Relaxed structures: R-3m KPrO2(10-14) on Pnma CaTiO3(001)

3 cells of KPrO2(10-14) on 2 of CaTiO3(001), with [20-2-1] along [010]; the film is strained by +1.6% and −0.5% in the plane and −0.3% along its normal. The learned potential PET-MAD placed the film on the substrate, for up to three pairs of terminations. DFT then relaxed up to 6 Å on each side of the interface, with the rest of the substrate held and the rest of the film rigid, and the same atoms of each slab alone.

The interface (28 Ca, 21 K, 126 O, 21 Pr and 28 Ti atoms), relaxed in r2SCAN+rVV10:
224
Lattice="0 7.62 0 -10.8882 0 0 0 0 50.4" pbc="T T F"
O -9.116 0.066 7.019
O -3.672 0.066 7.019
O -9.116 3.748 7.02
O -3.672 3.748 7.02
O -5.629 5.718 7.494
O -0.185 5.718 7.494
Ca -8.003 5.718 7.719
Ca -2.559 5.718 7.719
Ca -7.963 1.909 7.93
Ca -2.519 1.909 7.93
Ti -10.605 3.86 7.947
Ti -5.161 3.86 7.947
Ti -10.604 7.574 7.946
Ti -5.16 7.574 7.946
O -5.611 1.907 7.957
O -0.167 1.907 7.957
O -7.079 4.017 9.027
O -1.635 4.017 9.027
O -7.079 7.417 9.027
O -1.635 7.417 9.027
O -9.838 4.062 9.575
O -4.394 4.062 9.575
O -9.837 7.368 9.573
O -4.393 7.368 9.573
O -8.315 1.905 10.205
O -2.871 1.905 10.205
Ti -8.095 0.005 10.581
Ti -2.651 0.005 10.581
Ti -8.095 3.811 10.582
Ti -2.651 3.811 10.582
Ca -5.654 5.717 10.598
Ca -0.21 5.717 10.598
Ca -10.644 1.906 10.656
Ca -5.2 1.906 10.656
O -8.051 5.715 10.996
O -2.607 5.715 10.996
O -6.59 0.312 11.73
O -1.146 0.312 11.73
O -6.591 3.498 11.73
O -1.147 3.498 11.73
O -9.309 0.304 12.166
O -3.865 0.304 12.166
O -9.309 3.506 12.166
O -3.865 3.506 12.166
O -10.789 5.715 12.88
O -5.345 5.715 12.88
Ca -7.941 1.905 13.244
Ca -2.497 1.905 13.244
Ti -5.444 0 13.288
Ti 0 0 13.288
Ti -5.444 3.81 13.288
Ti 0 3.81 13.288
Ca -8.391 5.715 13.332
Ca -2.947 5.715 13.332
O -5.543 1.905 13.696
O -0.099 1.905 13.696
O -7.024 4.114 14.411
O -1.579 4.114 14.411
O -7.024 7.316 14.411
O -1.579 7.316 14.411
O -9.746 4.114 14.848
O -4.302 4.114 14.848
O -9.746 7.316 14.848
O -4.302 7.316 14.848
O -8.265 1.905 15.562
O -2.821 1.905 15.562
Ca -5.669 5.715 15.926
Ca -0.225 5.715 15.926
Ti -8.166 0 15.97
Ti -2.722 0 15.97
Ca -10.663 1.905 16.014
Ca -5.219 1.905 16.014
Ti -8.166 3.81 15.97
Ti -2.722 3.81 15.97
O -8.067 5.715 16.378
O -2.623 5.715 16.378
O -6.587 0.304 17.092
O -1.143 0.304 17.092
O -6.587 3.506 17.092
O -1.143 3.506 17.092
O -9.309 0.304 17.529
O -3.865 0.304 17.529
O -9.309 3.506 17.529
O -3.865 3.506 17.529
O -10.789 5.715 18.243
O -5.345 5.715 18.243
Ca -7.941 1.905 18.607
Ca -2.497 1.905 18.607
Ti -5.444 0 18.651
Ti 0 0 18.651
Ti -5.444 3.81 18.651
Ti 0 3.81 18.651
Ca -8.391 5.715 18.695
Ca -2.947 5.715 18.695
O -5.543 1.905 19.059
O -0.099 1.905 19.059
O -1.58 4.101 19.722
O -7.007 4.109 19.761
O -7.017 7.324 19.767
O -1.556 7.319 19.759
O -9.719 4.138 20.235
O -4.299 4.087 20.223
O -9.719 7.294 20.218
O -4.304 7.345 20.223
O -8.268 1.899 20.933
O -2.795 1.895 20.941
Ca -5.157 1.865 21.293
Ti -8.22 3.795 21.338
Ti -2.775 3.807 21.341
Ca -5.629 5.713 21.256
Ca -0.241 5.744 21.288
Ti -8.21 7.604 21.31
Ti -2.663 0.026 21.403
Ca -10.679 1.841 21.398
O -7.951 5.715 21.738
O -2.62 5.702 21.672
O -1.012 3.634 22.254
O -1.057 0.195 22.383
O -6.483 0.296 22.415
O -6.441 3.512 22.353
O -9.224 0.215 22.889
O -3.744 3.543 22.944
O -3.772 0.191 22.992
O -9.172 3.577 22.951
O -10.646 5.686 23.795
Ti -5.586 0.057 23.934
Ti -5.641 3.714 23.933
Ti -0.236 3.805 23.86
O -5.215 5.664 23.931
Ca -2.868 5.7 23.934
Ca -8.303 5.705 23.973
O -10.864 1.992 24.222
Ti -0.019 7.61 24.166
Ca -8.342 1.788 24.264
Ca -2.706 1.829 24.409
O -5.155 1.877 24.541
O -1.687 3.963 24.92
O -7.118 3.823 24.962
O -1.653 7.391 24.977
O -6.99 7.438 25.066
O -9.834 0.136 25.675
O -2.806 1.351 27.261
K -4.75 3.676 27.29
Pr -1.132 7.197 27.301
K -8.041 3.65 27.447
K -1.218 3.624 27.406
Pr -8.142 7.238 27.369
Pr -4.722 7.603 27.563
O -6.623 1.345 27.692
O -10.105 5.682 27.738
O -2.92 5.825 27.676
O -6.413 5.797 27.763
O -8.329 7.235 29.843
O -1.029 7.272 29.773
O -4.644 7.303 29.878
K -2.824 1.841 30.056
Pr -10.113 5.628 30.054
Pr -6.482 5.647 30.128
Pr -2.854 5.642 30.089
K -10.092 1.806 30.198
K -6.512 1.819 30.185
O -8.282 4.018 30.298
O -1.061 4.007 30.285
O -4.657 4.06 30.293
O -10.11 5.455 32.542
O -6.481 5.455 32.542
O -2.851 5.455 32.542
K -8.296 0.034 32.724
K -4.666 0.034 32.724
K -1.037 0.034 32.724
Pr -8.296 3.845 32.724
Pr -4.666 3.845 32.724
Pr -1.037 3.845 32.724
O -10.11 2.233 32.906
O -6.481 2.233 32.906
O -2.852 2.233 32.906
O -8.296 3.654 35.148
O -4.666 3.654 35.148
O -1.037 3.654 35.148
Pr -10.11 2.043 35.331
Pr -6.481 2.043 35.331
Pr -2.851 2.043 35.331
K -10.11 5.853 35.331
K -6.481 5.853 35.331
K -2.851 5.853 35.331
O -8.296 0.432 35.513
O -4.666 0.432 35.513
O -1.037 0.432 35.513
O -10.11 1.852 37.755
O -6.481 1.852 37.755
O -2.851 1.852 37.755
Pr -8.296 0.241 37.937
Pr -4.666 0.241 37.937
Pr -1.037 0.241 37.937
K -8.296 4.051 37.937
K -4.666 4.051 37.937
K -1.037 4.051 37.937
O -10.11 6.25 38.12
O -6.481 6.25 38.12
O -2.852 6.25 38.12
O -8.296 0.024 40.381
O -4.667 0.024 40.381
O -1.037 0.024 40.381
K -10.108 2.196 40.551
K -6.479 2.196 40.551
K -2.849 2.196 40.551
Pr -10.114 6.049 40.609
Pr -6.484 6.049 40.609
Pr -2.855 6.049 40.609
O -8.295 4.402 40.802
O -4.665 4.402 40.802
O -1.036 4.402 40.802
O -10.111 5.788 42.972
O -6.482 5.788 42.972
O -2.853 5.788 42.972
O -10.112 2.625 43.213
O -6.483 2.625 43.213
O -2.854 2.625 43.213
Pr -8.298 4.108 43.152
Pr -4.669 4.108 43.152
Pr -1.04 4.108 43.152
K -8.291 0.409 43.315
K -4.661 0.409 43.315
K -1.032 0.409 43.315

The strained slab of R-3m KPrO2(10-14) alone (21 K, 42 O and 21 Pr atoms), relaxed in r2SCAN+rVV10:
84
Lattice="0 7.62 0 -10.8882 0 0 0 0 30.24" pbc="T T F"
K -8.285 3.564 7.185
K -4.656 3.566 7.185
K -1.027 3.564 7.185
O -10.102 1.343 7.291
O -6.473 1.343 7.291
O -2.843 1.343 7.291
Pr -8.288 7.469 7.406
Pr -4.658 7.469 7.406
Pr -1.029 7.469 7.406
O -10.102 5.796 7.51
O -6.472 5.796 7.51
O -2.844 5.796 7.51
O -8.288 7.211 9.701
O -4.658 7.211 9.701
O -1.029 7.211 9.701
K -10.102 1.795 9.931
K -6.473 1.797 9.93
K -2.843 1.797 9.93
Pr -10.103 5.548 9.875
Pr -6.473 5.549 9.876
Pr -2.844 5.549 9.876
O -8.287 3.971 10.081
O -4.658 3.972 10.081
O -1.029 3.971 10.081
O -10.102 5.391 12.332
O -6.473 5.391 12.332
O -2.844 5.391 12.332
Pr -8.288 3.78 12.515
Pr -4.658 3.78 12.515
Pr -1.029 3.78 12.515
K -8.288 7.59 12.515
K -4.658 7.59 12.515
K -1.029 7.59 12.515
O -10.103 2.169 12.697
O -6.473 2.169 12.697
O -2.844 2.169 12.697
O -8.288 3.589 14.939
O -4.658 3.589 14.939
O -1.029 3.589 14.939
Pr -10.102 1.978 15.121
Pr -6.473 1.978 15.121
Pr -2.844 1.978 15.121
K -10.102 5.788 15.121
K -6.473 5.788 15.121
K -2.844 5.788 15.121
O -8.288 0.367 15.304
O -4.658 0.367 15.304
O -1.029 0.367 15.304
O -10.102 1.788 17.546
O -6.473 1.788 17.546
O -2.844 1.788 17.546
Pr -8.288 0.177 17.728
Pr -4.658 0.177 17.728
Pr -1.029 0.177 17.728
K -8.288 3.986 17.728
K -4.658 3.986 17.728
K -1.029 3.986 17.728
O -10.103 6.186 17.91
O -6.473 6.186 17.91
O -2.844 6.186 17.91
O -8.288 7.579 20.172
O -4.659 7.579 20.172
O -1.03 7.579 20.172
K -10.1 2.132 20.342
K -6.471 2.132 20.342
K -2.842 2.132 20.342
Pr -10.106 5.985 20.4
Pr -6.477 5.985 20.4
Pr -2.847 5.985 20.4
O -8.287 4.338 20.592
O -4.657 4.338 20.592
O -1.028 4.338 20.592
O -10.104 5.724 22.762
O -6.474 5.724 22.762
O -2.845 5.724 22.762
Pr -8.291 4.044 22.943
Pr -4.661 4.044 22.943
Pr -1.032 4.044 22.943
O -10.105 2.56 23.004
O -6.475 2.56 23.004
O -2.846 2.56 23.004
K -8.283 0.345 23.106
K -4.654 0.345 23.106
K -1.024 0.345 23.106
